Relaxed structures from a DFT study of a free-standing 0.67 nm thick (111) film of Ir (Fm-3m); 3 atomic layers

They can include metastable forms, forms that only their symmetry keeps from distorting, and reference structures, such as a clean host or a free molecule. Many lattices were held, and may come from another functional.

A film (3 Ir atoms), relaxed in PBEsol:
3
Lattice="2.724 0 0 1.362 2.3591 0 0 0 19.4" pbc="T T F"
Ir 2.724 1.573 7.555
Ir 1.362 0.786 9.7
Ir 0 0 11.845

A film (3 Ir atoms), relaxed in r2SCAN:
3
Lattice="2.724 0 0 1.362 2.3591 0 0 0 19.4" pbc="T T F"
Ir 2.724 1.573 7.542
Ir 1.362 0.786 9.7
Ir 0 0 11.858
